Relaxed point defects in ZnMo2O7 (P21)

Each is one defect in a periodic cell, named by the atoms that it adds and removes. Nearby atoms may have rearranged, and its site needn't be the most stable one. Unless it was free, the lattice is the bulk crystal's, which may come from another functional.

One O vacancy (Mo12O41Zn6), loosely relaxed in r2SCAN:
59
Lattice="4.9457 0 8.4462 5.2569 -8.8428 0.6955 10.825 0 -6.3597" pbc="T T T"
O 12.388 -4.395 -5.227
O 15.968 -8.778 -4.259
O 13.2 -8.185 -4.221
O 9.003 -3.73 -3.452
Mo 12.58 -3.563 -3.528
Zn 11.557 -0.099 -3.161
O 11.842 -2.035 -3.128
O 14.16 -3.712 -2.835
O 11.597 -4.679 -2.617
O 9.13 -6.401 -1.97
Zn 9.764 -4.559 -1.793
O 14.962 -8.83 -1.633
O 12.356 -7.939 -1.562
Mo 8.628 -7.988 -1.436
O 14.627 -6.18 -1.327
Zn 15.036 -4.257 -1.102
O 17.671 -8.274 -0.804
Mo 13.92 -7.694 -0.83
O 8.124 -3.895 -0.784
O 5.391 -4.537 -0.635
O 13.412 -3.568 -0.121
O 7.357 -6.453 0.038
O 10.687 -4.37 -0.013
Mo 6.94 -4.773 0.135
O 8.962 -8.629 0.324
O 12.755 -6.193 0.587
O 15.901 -4.602 0.68
Mo 12.249 -4.547 0.737
O 14.108 -8.413 0.941
O 17.926 -6.506 1.258
O 2.913 -2.101 1.321
Mo 3.58 -0.503 1.34
Mo 17.457 -4.853 1.431
O 19.506 -8.618 1.622
O 6.911 -4.131 1.89
Mo 8.749 -0.14 2.002
O 8.232 -1.825 2.118
O 5.154 -0.559 2.099
O 12.128 -4.055 2.519
Mo 14.125 -0.252 2.714
O 13.719 -1.927 2.882
O 7.762 -8.373 2.994
O 15.551 -8.77 3.485
Mo 7.236 -3.114 3.477
O 12.822 -8.135 3.608
Zn 6.1 -0.646 3.957
Mo 12.396 -3.386 4.284
O 8.674 -3.396 4.398
O 5.922 -3.644 4.486
O 11.807 -1.819 4.746
O 4.226 -0.259 4.71
O 11.28 -4.436 5.113
Zn 16.491 -8.793 5.263
O 9.452 -0.16 5.471
O 9.055 -6.409 5.747
Zn 9.477 -4.49 5.973
Mo 8.433 -7.975 6.214
O 12.044 -8.479 6.336
O 7.814 -3.895 6.949

One O vacancy (Mo12O41Zn6, charge -2), loosely relaxed in r2SCAN:
59
Lattice="4.9457 0 8.4462 5.2569 -8.8428 0.6955 10.825 0 -6.3597" pbc="T T T"
O 12.36 -4.323 -5.243
O 15.934 -8.559 -4.159
O 13.109 -8.157 -4.013
Mo 12.758 -3.408 -3.533
O 9.057 -3.701 -3.443
Zn 17.535 -8.806 -2.946
O 14.36 -3.764 -2.872
O 12.145 -1.899 -2.906
O 11.698 -4.531 -2.67
O 9.424 -0.342 -2.381
O 9.36 -6.391 -1.968
Zn 9.928 -4.556 -1.812
Mo 8.522 -7.866 -1.47
O 12.224 -8.059 -1.352
O 14.68 -6.491 -1.254
Zn 15.086 -4.573 -1.219
O 17.674 -8.013 -1.06
Mo 13.886 -7.989 -0.787
O 5.539 -3.96 -0.799
O 8.376 -3.73 -0.776
O 7.193 -6.231 -0.377
O 13.398 -3.835 -0.247
Mo 7.014 -4.547 -0.048
O 10.748 -4.693 0.065
O 8.607 -8.415 0.29
O 15.877 -4.36 0.633
O 12.899 -6.371 0.817
Mo 12.332 -4.741 0.781
O 14.216 -8.704 0.966
O 17.717 -6.451 1.234
O 2.842 -2.095 1.338
Mo 3.528 -0.456 1.257
Mo 17.391 -4.748 1.43
O 19.236 -8.522 1.787
O 6.979 -4.253 1.791
Mo 8.802 -0.327 2.051
O 8.451 -2.023 2.184
O 12.265 -4.018 2.497
Mo 14.069 -0.138 2.884
O 10.03 -8.619 2.997
O 13.78 -1.841 3.013
O 12.751 -8.316 3.496
Mo 7.158 -3.506 3.526
O 15.546 -8.798 3.588
O 6.327 -2.007 3.857
Zn 5.83 -0.101 3.907
O 8.72 -3.696 4.31
Mo 12.451 -3.401 4.284
O 6.149 -4.644 4.395
Zn 11.096 -0.009 4.75
O 11.753 -1.881 4.774
O 4.056 -0.194 4.944
O 11.386 -4.538 5.076
O 9.303 -0.231 5.536
O 9.103 -6.353 5.972
Zn 9.535 -4.417 5.956
O 11.929 -8.242 6.192
Mo 8.263 -7.844 6.335
O 7.846 -3.885 6.988

One O vacancy (Mo12O41Zn6, charge -1, atomic moments summing to 0.9 μB), loosely relaxed in r2SCAN:
59
Lattice="4.9457 0 8.4462 5.2569 -8.8428 0.6955 10.825 0 -6.3597" pbc="T T T"
O 12.387 -4.459 -5.207
O 15.988 -8.734 -4.265
O 13.211 -8.163 -4.242
Mo 12.57 -3.575 -3.531
O 9.01 -3.664 -3.439
O 11.828 -2.047 -3.125
Zn 11.533 -0.108 -3.141
O 14.149 -3.718 -2.844
O 11.589 -4.687 -2.608
O 9.698 -0.014 -2.343
O 9.141 -6.374 -1.966
Zn 9.748 -4.525 -1.787
O 12.332 -7.945 -1.572
Mo 8.604 -7.95 -1.411
O 14.679 -6.202 -1.281
Zn 15.085 -4.28 -1.123
O 17.679 -8.302 -0.79
Mo 13.907 -7.712 -0.822
O 8.113 -3.876 -0.783
O 5.386 -4.572 -0.656
O 13.462 -3.562 -0.143
O 10.699 -4.238 -0.032
O 7.409 -6.457 0.057
Mo 6.938 -4.778 0.135
O 8.949 -8.653 0.335
O 12.685 -6.164 0.531
O 15.907 -4.618 0.712
Mo 12.259 -4.502 0.706
O 14.053 -8.41 0.936
O 17.952 -6.528 1.248
O 2.836 -2.141 1.288
Mo 3.542 -0.552 1.332
Mo 17.468 -4.877 1.441
O 19.542 -8.619 1.615
O 6.917 -4.113 1.857
Mo 8.709 -0.062 2.044
O 5.111 -0.65 2.077
O 8.237 -1.773 2.206
O 12.178 -4.044 2.504
Mo 14.146 -0.226 2.713
O 13.751 -1.905 2.887
O 7.755 -8.41 3.014
O 15.522 -8.599 3.512
Mo 7.275 -3.092 3.469
O 12.687 -8.118 3.608
Zn 6.119 -0.669 3.955
Mo 12.403 -3.359 4.267
O 8.71 -3.445 4.408
O 5.943 -3.682 4.478
O 11.753 -1.8 4.674
O 4.231 -0.26 4.697
O 11.314 -4.43 5.104
Zn 16.457 -8.75 5.261
O 9.407 -0.14 5.484
O 9.054 -6.413 5.718
Zn 9.486 -4.491 5.951
Mo 8.445 -7.978 6.206
O 12.016 -8.425 6.37
O 7.817 -3.899 6.976

One O vacancy (Mo12O41Zn6, charge +2), loosely relaxed in HSE06:
59
Lattice="4.9457 0 8.4462 5.2569 -8.8428 0.6955 10.825 0 -6.3597" pbc="T T T"
O 12.614 -4.176 -5.334
O 15.775 -8.721 -4.186
Mo 12.713 -3.541 -3.562
O 9.016 -3.729 -3.409
O 11.989 -2.02 -3.207
Zn 11.443 -0.129 -3.135
O 14.248 -3.737 -2.791
O 11.679 -4.645 -2.748
O 9.64 -0.021 -2.142
O 9.291 -6.508 -1.862
Zn 9.873 -4.599 -1.823
Mo 8.639 -8.043 -1.481
O 12.358 -7.919 -1.55
O 14.622 -6.238 -1.22
Zn 15.052 -4.27 -1.084
O 17.596 -8.189 -0.82
O 8.109 -4.125 -0.759
Mo 13.855 -7.702 -0.734
O 5.403 -4.708 -0.598
O 7.306 -6.674 -0.088
O 10.752 -4.429 -0.023
O 13.427 -3.648 -0.03
Mo 6.939 -5.02 0.097
O 8.935 -8.709 0.249
O 16.099 -4.456 0.573
O 12.789 -6.25 0.667
Mo 12.267 -4.611 0.79
O 13.882 -8.593 1.057
O 18.032 -6.372 1.222
Mo 17.62 -4.718 1.349
Mo 3.632 -0.312 1.35
O 3.334 -1.974 1.493
O 19.372 -8.669 1.63
O 6.995 -4.473 1.936
Mo 8.524 -0.041 2.117
O 12.13 -4.098 2.551
O 7.716 -1.668 2.62
Mo 14.011 -0.284 2.724
O 10.418 -8.741 2.84
O 7.616 -8.349 2.845
O 13.691 -1.951 2.924
Mo 7.381 -3.352 3.293
O 15.344 -8.834 3.454
O 12.885 -7.677 3.586
O 8.746 -3.936 4.096
O 17.97 -8.267 4.158
Mo 12.429 -3.442 4.304
O 6.092 -3.399 4.373
Zn 10.988 -8.391 4.617
Zn 11.226 -0.028 4.622
O 11.754 -1.923 4.745
O 4.039 -0.343 4.726
O 11.372 -4.534 5.13
O 9.401 -0.237 5.41
O 9.155 -6.567 5.723
Zn 9.585 -4.66 5.944
O 12.042 -8.347 6.195
Mo 8.33 -8.016 6.247
O 7.974 -3.846 6.795

One O vacancy (Mo12O41Zn6, charge +1, atomic moments summing to 0.9 μB), loosely relaxed in HSE06:
59
Lattice="4.9457 0 8.4462 5.2569 -8.8428 0.6955 10.825 0 -6.3597" pbc="T T T"
O 12.581 -4.214 -5.321
O 15.778 -8.712 -4.198
Mo 12.67 -3.551 -3.56
O 9.045 -3.689 -3.446
O 11.961 -2.023 -3.18
Zn 11.456 -0.121 -3.144
O 14.194 -3.775 -2.806
O 11.636 -4.656 -2.746
O 9.651 -0.052 -2.179
O 9.275 -6.446 -1.897
Zn 9.843 -4.539 -1.807
O 12.36 -7.964 -1.548
Mo 8.61 -7.961 -1.448
O 14.631 -6.27 -1.176
Zn 15.098 -4.302 -1.113
O 17.621 -8.196 -0.824
O 8.13 -4.002 -0.787
Mo 13.864 -7.752 -0.738
O 5.423 -4.655 -0.622
O 7.398 -6.572 -0.053
O 10.764 -4.346 -0.032
O 13.472 -3.674 -0.047
Mo 6.973 -4.907 0.098
O 8.918 -8.686 0.267
O 12.713 -6.249 0.645
O 16.076 -4.51 0.621
Mo 12.274 -4.595 0.772
O 13.9 -8.579 1.031
O 18.047 -6.401 1.231
Mo 3.594 -0.33 1.349
Mo 17.613 -4.749 1.361
O 3.243 -1.987 1.469
O 19.381 -8.668 1.63
O 7.006 -4.38 1.859
Mo 8.533 -0.129 2.1
O 12.158 -4.097 2.544
O 7.789 -1.734 2.465
Mo 14.003 -0.261 2.725
O 10.385 -8.817 2.833
O 10.094 -0.098 2.778
O 7.603 -8.338 2.86
O 13.678 -1.927 2.911
Mo 7.4 -3.415 3.433
O 12.831 -7.821 3.625
O 8.875 -3.955 4.118
O 17.964 -8.246 4.168
Mo 12.437 -3.444 4.299
O 5.986 -3.492 4.396
Zn 11.054 -8.405 4.584
Zn 11.184 -0.043 4.61
O 11.737 -1.933 4.747
O 4.088 -0.311 4.731
O 11.436 -4.567 5.141
O 9.368 -0.176 5.454
O 9.151 -6.541 5.735
Zn 9.602 -4.625 5.941
Mo 8.353 -7.999 6.245
O 12.01 -8.287 6.25
O 7.943 -3.845 6.812

One O vacancy (Mo12O41Zn6), loosely relaxed in HSE06:
59
Lattice="4.9457 0 8.4462 5.2569 -8.8428 0.6955 10.825 0 -6.3597" pbc="T T T"
O 12.39 -4.389 -5.237
O 15.946 -8.766 -4.26
O 13.209 -8.194 -4.243
O 8.977 -3.735 -3.461
Mo 12.57 -3.569 -3.547
O 11.847 -2.051 -3.16
Zn 11.561 -0.105 -3.16
O 14.128 -3.717 -2.845
O 11.595 -4.667 -2.643
O 9.131 -6.422 -1.937
Zn 9.76 -4.564 -1.793
O 14.963 -8.82 -1.598
O 12.386 -7.943 -1.553
Mo 8.634 -7.995 -1.422
O 14.622 -6.197 -1.295
Zn 15.035 -4.258 -1.108
O 17.699 -8.282 -0.797
Mo 13.925 -7.699 -0.813
O 8.114 -3.904 -0.769
O 5.408 -4.526 -0.635
O 13.402 -3.582 -0.105
O 10.709 -4.36 -0.01
O 7.342 -6.435 0.05
Mo 6.937 -4.769 0.139
O 8.959 -8.623 0.33
O 12.738 -6.183 0.596
O 15.918 -4.596 0.685
Mo 12.25 -4.549 0.743
O 14.095 -8.411 0.953
O 17.91 -6.493 1.266
O 2.929 -2.088 1.311
Mo 3.581 -0.503 1.333
Mo 17.455 -4.854 1.433
O 19.502 -8.61 1.629
O 6.907 -4.121 1.871
Mo 8.744 -0.143 1.998
O 8.23 -1.816 2.125
O 5.134 -0.556 2.098
O 12.142 -4.047 2.512
Mo 14.128 -0.249 2.709
O 13.738 -1.909 2.873
O 7.773 -8.385 2.977
O 15.521 -8.769 3.481
Mo 7.248 -3.147 3.469
O 12.822 -8.147 3.586
Zn 6.1 -0.641 3.964
Mo 12.394 -3.391 4.271
O 5.919 -3.629 4.446
O 8.661 -3.389 4.393
O 11.815 -1.835 4.718
O 4.228 -0.241 4.74
O 11.284 -4.426 5.081
Zn 16.498 -8.795 5.262
O 9.458 -0.145 5.501
O 9.046 -6.425 5.768
Zn 9.477 -4.493 5.969
Mo 8.437 -7.975 6.229
O 12.07 -8.472 6.349
O 7.804 -3.909 6.964

One O vacancy (Mo12O41Zn6, charge -1, atomic moments summing to 0.9 μB), loosely relaxed in HSE06:
59
Lattice="4.9457 0 8.4462 5.2569 -8.8428 0.6955 10.825 0 -6.3597" pbc="T T T"
O 12.343 -4.475 -5.218
O 13.244 -8.16 -4.257
O 15.993 -8.699 -4.25
O 8.994 -3.697 -3.464
Mo 12.549 -3.622 -3.548
O 11.845 -2.094 -3.149
Zn 11.559 -0.146 -3.131
O 14.12 -3.787 -2.89
O 11.578 -4.706 -2.625
O 9.72 -0.066 -2.309
O 9.17 -6.396 -1.875
Zn 9.74 -4.513 -1.768
O 12.375 -7.995 -1.565
Mo 8.647 -7.973 -1.378
O 14.656 -6.266 -1.213
Zn 15.119 -4.334 -1.18
O 17.728 -8.325 -0.778
Mo 13.927 -7.795 -0.808
O 8.099 -3.863 -0.774
O 5.393 -4.516 -0.68
O 13.482 -3.602 -0.162
O 10.722 -4.146 -0.039
O 7.349 -6.399 0.09
Mo 6.917 -4.732 0.134
O 8.955 -8.64 0.363
O 12.585 -6.133 0.549
O 15.924 -4.609 0.684
Mo 12.257 -4.472 0.692
O 13.993 -8.407 0.919
O 17.924 -6.515 1.236
O 2.827 -2.159 1.252
Mo 3.543 -0.598 1.328
Mo 17.449 -4.88 1.439
O 19.576 -8.557 1.624
O 6.856 -4.074 1.831
O 5.081 -0.745 2.083
O 8.155 -1.776 2.229
O 12.209 -3.998 2.483
Mo 14.181 -0.197 2.707
Mo 13.933 -8.84 2.793
O 13.82 -1.861 2.864
O 7.787 -8.464 3.016
Mo 7.306 -3.052 3.44
O 15.533 -8.688 3.497
O 12.598 -8.11 3.627
Zn 6.13 -0.622 3.966
Mo 12.406 -3.383 4.248
O 5.954 -3.673 4.371
O 8.666 -3.314 4.474
O 11.801 -1.826 4.652
O 4.274 -0.203 4.734
O 11.309 -4.432 5.051
Zn 16.483 -8.766 5.234
O 9.432 -0.142 5.519
O 9.023 -6.394 5.723
Zn 9.465 -4.453 5.944
Mo 8.462 -7.955 6.221
O 12.067 -8.423 6.417
O 7.79 -3.902 7.008

Ga in place of one Zn atom (GaMo12O42Zn5, charge +1), loosely relaxed in r2SCAN:
60
Lattice="4.9457 0 8.4462 5.2569 -8.8428 0.6955 10.825 0 -6.3597" pbc="T T T"
O 12.53 -4.201 -5.19
O 15.917 -8.82 -4.189
O 13.145 -8.233 -4.168
O 9.07 -3.69 -3.473
Mo 12.724 -3.438 -3.482
Ga 11.5 -0.076 -3.157
O 11.988 -1.875 -3.029
O 14.296 -3.669 -2.79
O 11.707 -4.525 -2.605
O 9.751 -0.097 -2.359
O 9.3 -6.336 -1.961
Zn 9.835 -4.459 -1.794
O 12.348 -8.143 -1.531
Mo 8.586 -7.849 -1.488
O 14.569 -6.322 -1.288
Zn 15.124 -4.441 -1.111
O 17.506 -8.151 -0.861
Mo 13.894 -7.845 -0.802
O 8.185 -3.786 -0.811
O 5.443 -4.445 -0.695
O 7.427 -6.37 -0.062
O 13.452 -3.791 -0.145
O 10.721 -4.454 0.001
Mo 6.995 -4.697 0.066
O 8.815 -8.579 0.276
O 12.717 -6.387 0.584
Mo 12.277 -4.714 0.741
O 15.954 -4.428 0.718
O 14.126 -8.596 0.915
O 17.893 -6.408 1.295
Mo 3.481 -0.251 1.339
Mo 17.503 -4.727 1.458
O 3.07 -1.919 1.457
O 19.385 -8.567 1.649
O 6.932 -4.18 1.846
Mo 8.778 -0.278 2.01
O 8.364 -1.949 2.153
O 12.23 -4.189 2.521
Mo 14.056 -0.256 2.729
O 10.274 -8.822 2.799
O 13.658 -1.921 2.837
O 10.316 0 2.788
O 7.5 -8.226 2.958
O 12.826 -8.222 3.567
Mo 7.173 -3.451 3.583
Zn 5.932 -0.05 3.891
O 6.463 -1.924 4.03
O 8.749 -3.693 4.295
Mo 12.429 -3.485 4.274
O 6.131 -4.557 4.44
Zn 11.15 -0.084 4.591
O 11.726 -1.95 4.699
O 4.057 -0.136 4.726
O 11.404 -4.596 5.131
O 9.324 -0.128 5.442
O 8.977 -6.364 5.8
Zn 9.552 -4.471 5.944
O 11.963 -8.091 6.235
Mo 8.273 -7.877 6.257
O 7.868 -3.831 6.938

Ga in place of one Zn atom (GaMo12O42Zn5, charge -1, atomic moments summing to 1.8 μB), loosely relaxed in r2SCAN:
60
Lattice="4.9457 0 8.4462 5.2569 -8.8428 0.6955 10.825 0 -6.3597" pbc="T T T"
O 12.541 -4.204 -5.228
O 10.665 -0.073 -4.896
O 13.158 -8.27 -4.182
O 9.051 -3.701 -3.488
Mo 12.772 -3.407 -3.504
Ga 11.425 -0.101 -3.081
O 11.939 -1.895 -2.995
O 14.341 -3.716 -2.801
O 11.72 -4.54 -2.643
O 9.741 -0.148 -2.29
O 9.358 -6.346 -1.899
Zn 9.9 -4.451 -1.839
O 12.292 -8.235 -1.536
Mo 8.589 -7.853 -1.47
O 14.696 -6.363 -1.296
Zn 15.149 -4.494 -1.14
O 17.517 -8.165 -0.823
Mo 13.82 -7.811 -0.779
O 8.227 -3.781 -0.827
O 5.469 -4.366 -0.694
O 7.408 -6.345 -0.066
O 13.492 -3.757 -0.147
O 10.724 -4.363 0.004
Mo 7.019 -4.661 0.057
O 8.757 -8.586 0.291
O 12.691 -6.368 0.466
Mo 12.291 -4.687 0.696
O 15.967 -4.421 0.703
O 14.094 -8.621 0.973
O 17.949 -6.421 1.284
Mo 17.517 -4.736 1.45
Mo 3.427 -0.217 1.378
O 3.049 -1.902 1.53
O 19.413 -8.629 1.662
O 6.958 -4.174 1.839
Mo 8.764 -0.27 2.026
O 8.329 -1.959 2.175
O 12.246 -4.272 2.51
Mo 14.059 -0.325 2.726
O 10.229 -8.728 2.802
O 13.614 -1.994 2.821
O 7.424 -8.206 2.976
O 15.566 -8.788 3.489
O 12.784 -8.208 3.572
Mo 7.21 -3.387 3.57
Zn 5.896 -0.008 3.907
O 6.465 -1.885 4.054
Mo 12.417 -3.507 4.239
O 8.777 -3.648 4.297
O 6.18 -4.514 4.414
O 11.649 -1.991 4.629
Zn 11.142 -0.094 4.586
O 4.059 -0.125 4.718
O 11.397 -4.62 5.121
O 9.294 -0.156 5.438
O 9.025 -6.349 5.795
Zn 9.555 -4.464 5.944
O 11.957 -8.053 6.249
Mo 8.278 -7.846 6.29
O 7.892 -3.816 6.937

Ga in place of one Zn atom (GaMo12O42Zn5, atomic moments summing to 0.9 μB), loosely relaxed in r2SCAN:
60
Lattice="4.9457 0 8.4462 5.2569 -8.8428 0.6955 10.825 0 -6.3597" pbc="T T T"
O 12.508 -4.149 -5.189
O 10.678 -0.187 -4.881
O 13.2 -8.31 -4.172
O 9.034 -3.683 -3.482
Mo 12.733 -3.401 -3.466
Ga 11.42 -0.081 -3.074
O 12.051 -1.841 -2.941
O 14.299 -3.692 -2.786
O 11.685 -4.494 -2.616
O 9.768 -0.153 -2.28
O 9.304 -6.328 -1.926
Zn 9.828 -4.437 -1.814
O 12.308 -8.243 -1.553
Mo 8.55 -7.835 -1.486
O 14.68 -6.374 -1.324
Zn 15.141 -4.515 -1.118
O 17.514 -8.147 -0.802
Mo 13.828 -7.829 -0.78
O 8.203 -3.748 -0.803
O 5.439 -4.322 -0.697
O 7.361 -6.315 -0.082
O 13.476 -3.797 -0.142
O 10.723 -4.443 -0.009
Mo 6.984 -4.632 0.063
O 8.692 -8.557 0.291
O 12.714 -6.408 0.489
Mo 12.284 -4.733 0.708
O 15.952 -4.513 0.736
O 14.132 -8.635 0.969
O 17.954 -6.418 1.371
Mo 3.394 -0.201 1.368
Mo 17.505 -4.745 1.489
O 3.058 -1.889 1.504
O 19.426 -8.618 1.655
O 6.934 -4.151 1.849
Mo 8.785 -0.262 2.027
O 8.37 -1.951 2.197
O 12.225 -4.305 2.51
Mo 14.073 -0.368 2.719
O 10.197 -8.713 2.782
O 13.594 -2.025 2.782
O 7.41 -8.207 3.006
O 15.571 -8.747 3.513
O 12.786 -8.196 3.538
Mo 7.195 -3.376 3.578
O 6.452 -1.863 4.028
Mo 12.4 -3.519 4.234
O 8.753 -3.643 4.323
O 6.147 -4.482 4.429
Zn 11.163 -8.829 4.553
O 11.638 -2 4.607
Zn 11.142 -0.096 4.588
O 4.053 -0.137 4.703
O 11.388 -4.627 5.123
O 9.267 -0.135 5.455
O 8.985 -6.358 5.827
Zn 9.54 -4.466 5.949
O 11.931 -8.033 6.216
Mo 8.288 -7.885 6.281
O 7.843 -3.837 6.943

Ga in place of one Zn atom (GaMo12O42Zn5, charge +1), loosely relaxed in HSE06:
60
Lattice="4.9457 0 8.4462 5.2569 -8.8428 0.6955 10.825 0 -6.3597" pbc="T T T"
O 12.534 -4.191 -5.198
O 15.901 -8.814 -4.175
O 13.158 -8.248 -4.188
O 9.039 -3.697 -3.482
Mo 12.715 -3.433 -3.501
Ga 11.505 -0.083 -3.154
O 11.99 -1.88 -3.062
O 14.261 -3.666 -2.798
O 11.703 -4.502 -2.637
O 9.771 -0.081 -2.33
O 9.294 -6.352 -1.932
Zn 9.828 -4.46 -1.794
O 12.391 -8.151 -1.525
Mo 8.591 -7.853 -1.471
O 14.565 -6.336 -1.262
Zn 15.121 -4.44 -1.111
O 17.532 -8.166 -0.862
Mo 13.911 -7.851 -0.791
O 8.173 -3.796 -0.792
O 5.46 -4.439 -0.689
O 7.412 -6.355 -0.057
O 13.441 -3.802 -0.128
O 10.741 -4.452 0.006
Mo 6.992 -4.697 0.071
O 8.804 -8.57 0.288
O 12.708 -6.377 0.586
Mo 12.278 -4.718 0.744
O 15.97 -4.422 0.726
O 14.128 -8.588 0.92
O 17.875 -6.396 1.299
Mo 3.474 -0.251 1.339
O 3.088 -1.907 1.448
Mo 17.498 -4.728 1.466
O 19.381 -8.557 1.658
O 6.938 -4.171 1.838
Mo 8.781 -0.276 2.002
O 8.379 -1.932 2.145
O 12.24 -4.185 2.511
Mo 14.069 -0.254 2.728
O 10.245 -8.816 2.799
O 13.68 -1.903 2.828
O 7.498 -8.244 2.945
O 15.553 -8.837 3.481
O 12.834 -8.234 3.545
Mo 7.167 -3.453 3.569
Zn 5.935 -0.051 3.893
O 6.469 -1.938 4.001
O 8.719 -3.699 4.287
Mo 12.422 -3.493 4.257
O 6.126 -4.541 4.409
Zn 11.155 -0.089 4.593
O 11.732 -1.969 4.666
O 4.056 -0.125 4.761
O 11.399 -4.587 5.099
O 9.329 -0.114 5.477
O 8.964 -6.386 5.828
Zn 9.547 -4.477 5.944
O 11.993 -8.098 6.244
Mo 8.27 -7.885 6.27
O 7.857 -3.848 6.957

Ga in place of one Zn atom (GaMo12O42Zn5, atomic moments summing to 0.9 μB), loosely relaxed in HSE06:
60
Lattice="4.9457 0 8.4462 5.2569 -8.8428 0.6955 10.825 0 -6.3597" pbc="T T T"
O 12.521 -4.142 -5.195
O 10.657 -0.181 -4.902
O 13.209 -8.32 -4.198
O 9.003 -3.694 -3.49
Mo 12.724 -3.407 -3.483
Ga 11.387 -0.098 -3.064
O 12.058 -1.858 -2.982
O 14.265 -3.689 -2.796
O 11.682 -4.48 -2.646
O 9.779 -0.173 -2.265
O 9.298 -6.344 -1.89
Zn 9.819 -4.437 -1.809
O 12.318 -8.288 -1.536
Mo 8.55 -7.838 -1.46
O 14.708 -6.401 -1.28
Zn 15.14 -4.547 -1.127
O 17.577 -8.17 -0.805
Mo 13.818 -7.835 -0.772
O 8.188 -3.756 -0.785
O 5.455 -4.31 -0.694
O 7.345 -6.292 -0.067
O 13.472 -3.8 -0.13
O 10.749 -4.409 -0.012
Mo 6.977 -4.624 0.072
O 8.672 -8.54 0.312
O 12.687 -6.377 0.482
Mo 12.286 -4.716 0.707
O 15.974 -4.483 0.742
O 14.153 -8.654 0.992
O 17.93 -6.398 1.367
Mo 3.374 -0.196 1.373
Mo 17.504 -4.738 1.491
O 3.074 -1.873 1.489
O 19.429 -8.605 1.657
O 6.936 -4.133 1.841
Mo 8.791 -0.268 2.022
O 8.385 -1.943 2.185
O 12.232 -4.293 2.5
Mo 14.073 -0.366 2.706
O 10.152 -8.694 2.793
O 13.614 -2.01 2.765
O 7.384 -8.233 2.993
O 15.549 -8.764 3.529
O 12.797 -8.204 3.506
Mo 7.197 -3.369 3.562
O 6.474 -1.867 4.007
Mo 12.391 -3.537 4.221
O 8.732 -3.641 4.314
O 6.148 -4.454 4.393
Zn 11.189 -8.823 4.545
O 11.646 -2.029 4.573
Zn 11.143 -0.11 4.604
O 4.08 -0.119 4.742
O 11.385 -4.629 5.093
O 9.253 -0.13 5.504
O 8.982 -6.372 5.856
Zn 9.536 -4.463 5.949
O 11.958 -8.027 6.227
Mo 8.307 -7.892 6.293
O 7.837 -3.841 6.961

Ga in place of one Zn atom (GaMo12O42Zn5, charge -1, atomic moments summing to 1.8 μB), loosely relaxed in HSE06:
60
Lattice="4.9457 0 8.4462 5.2569 -8.8428 0.6955 10.825 0 -6.3597" pbc="T T T"
O 12.546 -4.267 -5.269
O 10.618 -0.073 -4.918
O 8.982 -3.706 -3.506
Mo 12.843 -3.407 -3.529
O 11.918 -1.914 -3.076
Ga 11.357 -0.189 -3.073
O 14.375 -3.761 -2.795
O 11.722 -4.548 -2.689
O 9.741 -0.159 -2.28
O 9.327 -6.347 -1.866
Zn 9.98 -4.433 -1.884
O 12.308 -8.256 -1.515
Mo 8.579 -7.834 -1.44
O 14.751 -6.394 -1.19
Zn 15.154 -4.519 -1.148
O 17.567 -8.204 -0.849
Mo 13.82 -7.81 -0.754
O 8.253 -3.815 -0.834
O 5.516 -4.34 -0.714
O 13.467 -3.766 -0.114
O 7.386 -6.323 -0.043
Mo 7.04 -4.644 0.049
O 10.737 -4.357 0.031
O 8.731 -8.547 0.325
O 12.656 -6.364 0.482
Mo 12.283 -4.692 0.705
O 15.988 -4.418 0.705
O 14.153 -8.625 1.011
O 17.935 -6.444 1.271
Mo 17.514 -4.762 1.45
Mo 3.401 -0.199 1.393
O 3.132 -1.883 1.515
O 19.392 -8.596 1.65
O 6.986 -4.126 1.814
Mo 8.777 -0.252 2.036
O 8.369 -1.929 2.166
O 12.24 -4.274 2.502
Mo 14.04 -0.315 2.705
O 10.157 -8.66 2.845
O 13.608 -1.967 2.788
O 7.379 -8.263 2.972
O 15.536 -8.774 3.546
O 12.785 -8.201 3.536
Mo 7.222 -3.376 3.55
O 6.482 -1.883 4.017
O 18.108 -8.27 4.236
Mo 12.378 -3.524 4.225
O 8.77 -3.621 4.281
O 6.22 -4.496 4.378
Zn 11.177 -8.84 4.601
O 11.647 -2.009 4.6
Zn 11.157 -0.084 4.625
O 4.084 -0.098 4.796
O 11.368 -4.629 5.081
O 9.268 -0.135 5.511
O 8.951 -6.36 5.77
Zn 9.527 -4.463 5.949
O 11.979 -8.021 6.255
Mo 8.263 -7.855 6.283
O 7.888 -3.843 6.964

Bi in place of one Zn atom (BiMo12O42Zn5, charge +3), loosely relaxed in r2SCAN:
60
Lattice="4.9457 0 8.4462 5.2569 -8.8428 0.6955 10.825 0 -6.3597" pbc="T T T"
O 12.582 -4.215 -5.136
O 10.794 -0.132 -4.982
O 9.085 -3.618 -3.499
Mo 12.788 -3.459 -3.45
O 14.344 -3.801 -2.825
O 11.724 -4.509 -2.603
O 12.08 -1.904 -2.642
O 9.581 -0.192 -2.358
Bi 16.768 -8.835 -2.324
O 9.203 -6.296 -2.044
Zn 9.814 -4.441 -1.825
O 12.272 -8.121 -1.644
Mo 8.478 -7.794 -1.544
O 14.572 -6.403 -1.324
Zn 15.201 -4.538 -1.066
Mo 13.714 -7.8 -0.755
O 8.232 -3.776 -0.77
O 17.465 -7.813 -0.648
O 5.475 -4.282 -0.63
O 13.509 -3.886 -0.168
O 7.37 -6.362 -0.125
O 10.772 -4.436 -0.038
Mo 7.021 -4.667 0.089
O 8.676 -8.611 0.242
O 12.68 -6.468 0.516
Mo 12.296 -4.755 0.716
O 15.984 -4.598 0.786
O 14.007 -8.683 0.861
Mo 3.423 -0.221 1.284
O 18.056 -6.446 1.396
Mo 17.548 -4.78 1.52
O 19.591 -8.603 1.598
O 2.764 -1.802 1.58
O 7.017 -4.233 1.895
O 5.002 -0.119 1.949
Mo 8.737 -0.288 1.995
O 8.382 -1.956 2.216
O 12.254 -4.258 2.494
Mo 14.115 -0.346 2.648
O 13.694 -1.99 2.683
O 7.599 -7.976 2.979
O 15.525 -8.754 3.449
O 12.751 -8.235 3.5
Mo 7.181 -3.471 3.619
Zn 5.898 -0.093 3.805
O 6.38 -1.966 3.993
O 18.154 -8.342 4.186
Mo 12.437 -3.498 4.238
O 8.746 -3.638 4.375
O 6.17 -4.611 4.483
Zn 11.045 -0.122 4.534
O 11.726 -1.94 4.552
O 3.947 -0.017 4.578
O 11.433 -4.555 5.167
O 9.247 -0.087 5.445
O 9.228 -6.302 5.995
Zn 9.605 -4.315 6.015
O 11.882 -8.071 6.137
Mo 8.406 -7.754 6.333
O 7.846 -3.834 6.982
